Relaxed crystal structures

Ba2CuO2Se (C2/m), relaxed in r2SCAN:
{"group": "C2/m", "cell": {"a": 20.88, "b": 4.46, "c": 6.891, "beta": 99.41}, "sites": [["Ba", "4i", 0.6214, 0, 0.0469], ["Ba", "4i", 0.1319, 0, 0.5452], ["Cu", "4i", 0.253, 0, 0.2443], ["O", "4i", 0.1668, 0, 0.2106], ["O", "4i", 0.6595, 0, 0.7146], ["Se", "4i", 0.9963, 0, 0.1719]]}
